Relaxed structures: amorphous B70Mg22Zr8 oxide

A learned potential made each cell by melting and quenching, and DFT then relaxed it at 0 K.

A cell of the glass, with its volume free (B28Mg9O57Zr3), relaxed in r2SCAN+rVV10:
97
Lattice="10.32 0 0 0 10.32 0 0 0 10.32" pbc="T T T"
B 9.779 4.89 0.147
O 0.83 4.974 0.074
O 1.278 10.043 0.095
O 5.24 7.216 0.339
B 1.304 3.701 0.425
O 6.685 9.044 0.584
Mg 8.485 9.801 0.643
O 3.502 0.24 0.713
B 4.472 3.616 0.675
O 9.272 3.868 0.844
O 4.672 4.972 0.818
O 0.38 7.88 0.756
B 2.406 9.763 0.885
O 9.258 1.262 1.474
O 2.021 3.476 1.545
O 4.818 2.719 1.624
B 1.338 7.8 1.709
O 2.389 8.704 1.742
Mg 5.236 9.829 1.731
B 5.937 2.267 2.318
O 6.224 0.991 2.437
Mg 8.781 3.117 2.458
B 9.038 0.692 2.672
O 1.277 6.85 2.675
O 6.831 3.242 2.806
O 8.83 9.674 2.819
B 2.104 3.573 2.919
O 5.099 8.656 3.188
O 2.695 4.619 3.507
O 1.493 2.544 3.614
O 8.926 1.618 3.724
O 8.424 4.359 4.023
O 8.464 6.743 4.023
B 1.29 7.221 3.98
B 7.051 3.731 4.157
B 5.369 8.491 4.424
B 8.882 5.571 4.476
O 0.433 8.177 4.465
O 6.022 4.575 4.62
Zr 8.677 8.638 4.639
B 8.096 1.48 4.834
B 2.594 5.121 4.83
B 1.881 2.127 4.872
O 2.07 6.543 4.907
O 6.654 8.313 5.109
O 3.203 2.055 5.195
O 7.305 2.563 5.152
O 9.945 5.551 5.411
O 8.234 0.327 5.532
O 3.889 5.25 5.52
B 5.097 4.526 5.612
O 4.578 8.454 5.591
O 0.961 1.545 5.72
O 1.668 4.324 5.679
B 0.336 4.423 5.853
Mg 0.534 7.395 6.271
Mg 3.57 7.007 6.445
B 5.817 8.298 6.396
O 4.637 0.791 6.496
B 3.66 1.735 6.462
O 9.963 3.406 6.457
B 0.094 2.091 6.61
O 9.067 8.387 6.68
O 5.3 3.895 6.793
O 2.153 8.363 6.831
B 5.803 0.443 7.068
Mg 7.054 3.143 7.099
O 5.652 7.058 7.118
O 6.219 9.43 7.219
O 6.73 1.304 7.515
O 9.887 1.354 7.619
O 3.129 2.33 7.589
O 7.587 5.678 7.741
Zr 8.417 10.257 7.763
O 0.456 6.416 7.958
B 2.269 8.936 8.022
Mg 3.895 4.289 8.126
O 2.841 6.027 8.202
B 6.39 6.473 8.2
O 2.785 10.132 8.302
B 1.68 6.669 8.448
Mg 9.009 7.247 8.432
O 8.16 3.553 8.687
B 8.186 4.875 8.723
O 5.535 5.548 8.997
O 7.008 7.525 9.079
O 1.772 8.069 9.107
O 9.689 8.942 9.279
Zr 2.675 1.442 9.424
O 8.153 0.679 9.502
O 8.914 5.636 9.671
Mg 9.249 2.234 9.841
O 3.892 3.149 9.827
O 1.055 2.638 9.874
B 0.592 8.764 9.961
B 6.325 7.964 10.217
B 5.119 5.911 10.267

A cell of the glass, with its volume free (B28Mg9O57Zr3), relaxed in r2SCAN+rVV10:
97
Lattice="10.3265 0 0 0 10.3265 0 0 0 10.3265" pbc="T T T"
B 7.054 0.815 0.02
O 2.998 4.372 0.3
O 0.307 2.785 0.537
O 6.728 5.898 0.541
B 7.084 3.081 0.591
O 8.337 3.632 0.766
Mg 8.468 8.893 0.88
O 3.336 1.335 1.199
O 6.658 0.462 1.252
Mg 2.168 2.988 1.44
O 0.26 8.199 1.391
B 1.676 8.421 1.403
O 2.051 7.035 1.511
O 2.434 9.48 1.459
O 6.219 3.282 1.589
Mg 3.689 5.78 1.602
B 2.354 0.553 1.718
Mg 5.106 1.685 1.651
B 7.249 6.444 1.683
B 0.665 6.877 1.793
O 7.037 7.811 1.891
O 1.352 1.16 2.355
O 4.803 7.179 2.384
O 0.025 5.945 2.45
O 7.969 5.751 2.608
B 5.818 7.946 2.661
O 8.788 9.797 2.69
Mg 7.8 3.782 2.832
O 3.167 4.164 2.812
Mg 7.061 0.333 3.252
B 9.213 6.256 3.349
O 5.255 1.243 3.51
B 9.417 8.937 3.541
O 8.909 2.381 3.675
O 9.138 7.624 3.713
O 6.031 8.922 3.665
Mg 0.096 1.179 3.774
B 3.859 4.245 3.954
B 4.322 1.779 4.29
O 0.055 9.556 4.362
O 4.346 5.427 4.483
O 9.329 5.396 4.546
O 7.06 3.441 4.634
O 3.206 1.117 4.731
O 4.373 3.155 4.676
O 1.601 7.787 4.825
B 8.144 2.497 4.916
B 5.386 8.984 4.926
O 7.524 1.042 5.082
O 1.149 2.261 5.181
O 4.308 8.277 5.175
B 0.951 8.872 5.234
B 2.384 1.845 5.591
O 1.905 5.128 5.558
O 7.29 6.141 5.611
B 8.6 5.899 5.695
Zr 3.154 6.718 5.659
Zr 0.294 4.093 5.884
Zr 5.949 4.632 5.854
O 5.954 9.785 5.9
B 6.901 0.405 6.1
O 8.878 2.857 6.1
O 1.065 9.472 6.455
O 2.909 2.154 6.796
O 9.393 5.928 6.808
O 4.706 6.067 7.038
O 7.165 0.786 7.446
O 6.449 3.86 7.487
O 2.484 7.676 7.513
O 8.346 9.091 7.508
B 1.611 8.97 7.639
Mg 7.864 2.64 7.812
O 0.678 3.86 7.82
B 2.919 2.64 8.056
Mg 9.035 7.439 8.063
B 7.794 10.057 8.158
O 3.551 3.814 8.319
B 5.15 6.147 8.322
B 1.509 7.097 8.311
O 2.302 9.918 8.414
O 0.583 8.096 8.479
O 6.404 6.675 8.599
B 0.554 4.816 8.762
O 1.479 5.85 8.764
B 1.778 0.664 9.008
O 2.393 1.89 9.072
O 9.282 2.436 9.21
B 3.577 4.608 9.442
O 4.367 5.762 9.396
O 0.533 0.623 9.639
O 7.749 10.2 9.592
O 9.915 4.81 9.73
B 7.115 6.668 9.774
B 10.323 1.848 9.886
O 6.847 2.124 9.889
O 8.259 7.398 9.875
B 9.489 3.574 10.251

A cell of the glass, with its volume free (B28Mg8O58Zr4), relaxed in r2SCAN+rVV10:
98
Lattice="10.4825 0 0 0 10.4825 0 0 0 10.4825" pbc="T T T"
B 8.912 0.711 0.036
O 7.733 0.079 0.128
O 1.263 9.588 0.246
B 7.447 5.339 0.312
O 8.715 5.886 0.44
O 5.992 2.439 0.526
Zr 2.276 7.685 0.482
Mg 4.05 2.427 0.569
O 0.375 3.918 0.577
O 0.274 6.855 0.576
B 1.614 3.395 0.736
B 5.136 4.979 0.929
B 4.922 8.369 0.878
O 9.856 0.366 1.001
B 9.466 6.966 1.015
B 3.815 0.019 1.199
O 6.418 5.47 1.186
B 0.462 10.045 1.24
O 6.161 8.55 1.321
O 8.143 2.6 1.469
O 3.811 9.148 1.479
B 6.812 2.644 1.602
O 2.034 2.518 1.723
O 8.935 7.981 1.683
O 4.481 4.263 1.918
Zr 7.754 9.607 1.921
O 2.746 6.633 2.075
O 4.057 0.949 2.181
Mg 9.645 3.465 2.207
O 0.771 9.683 2.526
O 6.248 2.983 2.862
B 1.535 2.129 3.01
B 5.105 3.676 3.013
O 6.544 0.175 3.125
O 9.724 5.013 3.326
B 2.543 6.082 3.281
O 0.288 2.351 3.369
B 3.687 0.984 3.534
O 1.642 5.067 3.475
O 9.133 10.084 3.619
B 10.472 9.835 3.676
O 2.463 1.48 3.838
B 0.362 4.908 3.98
O 4.375 3.726 4.16
B 5.935 0.261 4.332
O 3.281 6.589 4.349
O 4.572 0.579 4.486
O 0.663 9.668 4.861
Mg 8.471 0.829 5.06
B 4.921 3.669 5.41
O 0.352 4.545 5.434
O 6.66 0.079 5.475
O 6.249 3.89 5.524
B 2.707 6.881 5.536
O 1.239 6.748 5.593
O 8.284 2.691 5.696
B 0.526 10.346 6.067
O 10.183 0.938 6.167
B 7.317 3.441 6.246
B 0.866 5.55 6.222
Mg 10.119 2.9 6.358
O 4.087 3.392 6.444
O 3.249 7.278 6.669
O 1.223 9.812 7.134
Mg 5.77 10.041 7.111
Mg 1.41 7.806 7.435
O 1.023 5.482 7.539
O 7.397 3.78 7.594
O 8.009 7.878 7.642
O 5.679 8.242 7.723
O 3.985 0.423 7.77
B 3.998 3.615 7.784
B 6.707 7.389 7.753
O 6.447 6.048 7.977
B 9.02 7.071 8.07
O 6.179 1.158 8.216
B 4.857 1.391 8.225
O 8.796 5.684 8.181
O 3.472 4.751 8.265
B 7.442 5.039 8.306
O 10.283 3.359 8.381
Mg 4.186 7.11 8.405
O 10.232 7.447 8.491
O 4.372 2.623 8.674
Zr 2.267 10.388 8.864
B 10.339 2.155 9.03
O 2.555 8.405 8.957
O 0.982 1.432 9.142
Mg 7.144 2.48 9.362
Zr 0.165 5.322 9.381
O 9.103 1.653 9.514
O 7.302 4.542 9.686
B 3.197 4.848 9.704
O 2.208 5.899 9.843
O 4.517 5.117 10.242
O 2.637 3.621 10.312
O 3.616 0.531 10.445
O 4.434 7.573 10.406

A cell of the glass, with its volume free (B28Mg9O57Zr3), relaxed in r2SCAN+rVV10:
97
Lattice="10.4097 0 0 0 10.4097 0 0 0 10.4097" pbc="T T T"
Mg 5.621 4.112 0.038
O 1.614 2.802 0.077
O 0.066 7.135 0.261
O 0.53 9.342 0.388
O 7.175 9.749 0.408
B 2.715 3.375 0.47
B 10.391 5.804 0.603
B 10.03 8.391 0.665
B 4.291 0.886 0.929
O 9.608 1.403 0.918
O 2.984 0.478 1.129
O 7.313 1.934 1.333
O 8.922 8.491 1.444
B 8.7 2.159 1.539
B 7.869 9.37 1.517
O 3.067 3.446 1.801
O 0.39 5.384 1.825
O 5.492 3.461 1.921
O 5.038 1.123 2.109
O 2.273 7.718 2.068
B 6.209 2.035 2.313
O 9.08 3.247 2.339
B 4.237 3.391 2.481
B 3.453 7.312 2.737
O 7.356 9.786 2.68
O 4.367 8.328 2.993
Mg 3.228 10.269 3.024
B 0.089 5.891 3.056
B 1.323 8.108 3.085
O 3.555 6.059 3.209
B 9.019 3.888 3.51
O 0.454 7.111 3.541
O 6.627 2.011 3.644
O 1.433 9.327 3.606
O 4.075 3.247 3.857
O 9.715 5.066 3.864
B 7.396 9.258 3.932
O 2.513 1.374 4.109
B 4.926 8.533 4.337
B 2.948 2.575 4.391
O 6.254 8.91 4.529
O 8.62 9.12 4.533
B 7.543 2.206 4.617
O 8.312 3.45 4.6
O 3.981 9.602 4.875
Mg 1.039 0.283 5.051
Zr 3.763 5.273 5.094
O 4.737 7.332 5.21
O 2.393 3.473 5.327
O 7.848 1.38 5.602
O 0.453 2.145 5.748
B 8.794 9.44 5.849
B 1.092 3.338 5.924
O 5.526 4.805 5.941
Mg 9.098 4.703 6.104
B 3.479 9.414 6.109
O 7.645 5.944 6.151
O 9.91 10.12 6.218
B 6.341 5.777 6.371
O 2.794 6.079 6.449
O 0.574 4.409 6.525
O 2.25 9.845 6.516
B 4.917 7.618 6.564
O 7.857 9.022 6.784
O 4.246 8.723 7.068
Zr 9.323 1.54 7.167
O 5.788 6.833 7.253
O 8.442 3.405 7.572
Mg 7.985 7.168 7.643
Mg 1.3 6.165 7.668
B 1.892 9.361 7.874
O 9.695 6.125 8.007
O 1.377 8.161 8.083
B 7.645 9.588 8.121
O 8.055 0.508 8.348
O 0.267 1.374 8.576
B 7.602 3.808 8.571
O 6.25 9.457 8.678
O 2.376 10.145 8.894
O 7.774 5.161 9
B 9.172 5.428 9.021
Mg 4.348 9.848 9.044
O 8.198 8.508 9.054
O 6.7 3.065 9.227
O 2.325 6.003 9.499
B 3.438 5.381 9.824
B 6.958 8.732 9.793
Mg 6.847 1.126 9.871
O 3.612 3.985 9.967
O 4.861 1.029 10.117
O 9.844 4.942 10.122
Mg 2.005 7.983 10.08
O 4.016 8.213 10.08
O 4.69 5.927 10.182
B 5.003 7.315 10.174
Zr 0.991 0.911 10.3
O 6.332 7.545 10.273

A cell of the glass, with its volume free (B28Mg9O57Zr3), relaxed in r2SCAN+rVV10:
97
Lattice="10.5526 0 0 0 10.5526 0 0 0 10.5526" pbc="T T T"
B 9.063 7.478 0.165
B 2.275 0.978 0.349
O 3.715 8.062 0.324
B 0.818 8.157 0.401
O 6.434 0.409 0.61
B 6.627 7.761 0.763
O 10.054 8.215 0.765
O 9.889 1.058 1.046
Mg 3.531 6.172 1.037
O 8.002 7.306 1.047
B 3.041 8.838 1.134
O 5.74 2.882 1.241
O 5.327 5.361 1.246
O 1.644 8.884 1.186
B 5.551 4.137 1.278
O 2.032 0.993 1.722
B 6.83 0.158 1.838
O 6.214 8.318 1.93
B 9.178 0.689 2.122
O 3.531 9.721 2.141
O 8.172 10.275 2.105
O 2.004 5.704 2.3
B 2.57 0.109 2.593
O 6.085 0.342 2.979
O 3.787 7.072 2.966
O 10.268 3.59 3.137
Zr 8.011 7.892 3.166
O 9.441 1.28 3.336
B 2.695 6.367 3.297
Mg 4.886 8.567 3.367
O 7.356 6.086 3.547
Mg 0.553 5.239 3.667
B 5.168 0.843 3.822
B 10.152 2.468 3.753
O 9.945 6.92 3.769
O 2.221 0.125 3.928
O 4.922 2.16 4.034
O 5.84 4.325 3.98
B 5.964 3.03 4.291
O 9.349 9.074 4.322
B 6.552 5.437 4.413
O 6.642 8.567 4.522
O 4.463 10.434 4.537
O 2.156 6.26 4.575
B 10.128 7.969 4.624
O 7.106 2.465 4.819
B 3.115 10.251 4.898
O 0.032 2.126 5.076
Mg 9.388 0.35 5.167
O 0.916 4.252 5.73
O 6.441 5.896 5.691
O 4.699 8.178 5.709
B 5.988 8.64 5.714
O 0.297 7.891 5.794
B 0.667 2.961 5.979
O 2.798 9.597 6.023
B 7.517 2.357 6.13
O 4.235 5.177 6.334
O 8.237 1.271 6.509
Zr 2.348 5.734 6.497
O 0.038 10.198 6.471
B 5.413 5.802 6.633
B 3.698 8.599 6.714
B 0.36 8.921 6.703
O 6.504 9.326 6.804
O 7.192 3.377 6.982
O 1.001 2.381 7.232
O 2.994 7.494 7.277
O 5.64 6.396 7.827
B 5.601 9.811 7.763
O 0.745 6.235 7.915
O 4.369 9.238 7.888
O 0.697 8.674 8.037
Mg 0.658 0.526 8.056
O 2.53 4.014 8.076
B 1.306 3.378 8.272
B 7.488 3.534 8.339
Mg 7.897 0.813 8.389
O 5.995 0.3 8.519
B 0.918 7.409 8.575
O 8.07 4.686 8.729
Mg 7.204 6.415 8.903
Mg 9.939 5.211 8.96
B 3.553 4.375 9.078
Mg 4.336 7.381 9.06
O 9.59 0.527 9.243
O 7.207 2.501 9.191
O 0.413 3.611 9.195
O 4.471 3.404 9.297
O 9.057 6.956 9.496
O 3.488 5.587 9.642
O 1.235 7.388 9.918
O 1.157 0.838 10.049
Zr 5.377 1.745 10.015
O 6.197 7.621 10.074
B 10.306 0.811 10.338
O 3.49 1.032 10.371

A cell of the glass, with its volume free (B28Mg9O57Zr3), relaxed in r2SCAN+rVV10:
97
Lattice="10.2401 0 0 0 10.2401 0 0 0 10.2401" pbc="T T T"
Mg 7.496 4.744 0.039
B 0.34 0.453 0.112
O 9.296 0.899 0.05
B 4.261 6.637 0.183
O 5.027 7.741 0.306
O 2.126 8.53 0.28
B 1.101 7.61 0.496
O 5.652 4.799 0.644
O 7.116 0.383 0.819
O 7.719 6.619 0.893
Mg 2.039 4.927 0.966
B 9.93 3.728 1.078
O 3.742 3.655 1.224
Zr 6.657 8.389 1.186
O 1.025 0.583 1.332
O 8.567 3.71 1.446
O 3.736 6.022 1.371
O 0.114 7.989 1.422
Mg 3.073 9.958 1.4
B 5.956 0.817 1.464
O 5.572 2.117 1.563
B 4.642 4.856 1.633
B 4.19 2.396 1.655
O 0.695 3.943 1.889
O 5.243 9.981 1.916
O 3.324 1.537 2.161
B 0.387 0.7 2.593
O 9.385 0.129 2.672
B 0.403 7.698 2.707
B 8.117 3.68 2.812
O 1.494 6.887 2.975
O 3.042 8.736 3.003
O 7.797 8.719 3.019
O 4.88 4.738 3.054
O 7.265 4.753 3.062
O 5.832 7.634 3.305
B 2.649 7.528 3.396
B 8.977 9.375 3.557
O 0.921 1.238 3.701
O 8.414 2.75 3.672
B 6.088 4.786 3.725
O 9.972 8.246 3.765
Mg 4.74 9.351 3.771
B 6.973 7.988 3.905
Mg 2.741 1.853 3.989
O 3.263 6.857 4.489
O 4.228 0.819 4.735
Mg 9.392 1.575 4.785
O 6.263 10.083 4.911
O 8.741 9.878 4.97
O 5.938 4.836 5.088
O 2.988 3.349 5.221
Mg 3.976 5.042 5.196
O 7.37 7.987 5.234
B 5.478 0.997 5.256
B 7.377 9.486 5.601
B 2.516 6.951 5.685
Mg 9.48 7.955 5.681
O 1.723 8.082 5.815
O 6.012 2.012 5.952
O 0.445 1.766 6.474
O 8.696 2.797 6.464
B 3.33 3.089 6.513
Zr 6.884 3.787 6.641
O 2.712 6.004 6.568
O 1.86 10.222 6.574
B 1.688 1.289 6.823
O 8.071 5.413 6.801
B 1.932 8.931 6.892
B 9.941 2.864 6.952
O 7.412 9.701 6.981
O 4.278 3.879 7.135
O 2.728 2.057 7.221
O 9.851 6.964 7.242
B 8.825 6.181 7.621
O 0.331 3.806 7.687
B 6.71 0.12 7.938
O 2.21 8.453 8.134
O 5.349 10.2 8.139
Mg 2.119 6.28 8.419
O 6.503 3.974 8.605
O 7.464 0.939 8.773
B 4.431 0.633 8.943
B 0.778 3.831 9.003
O 8.466 6.14 9.012
Zr 4.564 3.927 9.223
O 3.939 6.035 9.236
O 4.573 1.922 9.308
O 2.06 4.173 9.276
B 2.19 9.362 9.311
O 0.983 10.206 9.26
O 3.392 10.163 9.54
O 7.907 8.464 9.751
O 10.004 3.62 9.912
B 8.142 7.136 9.912
B 8 0.726 9.989
O 1.118 6.429 10.144
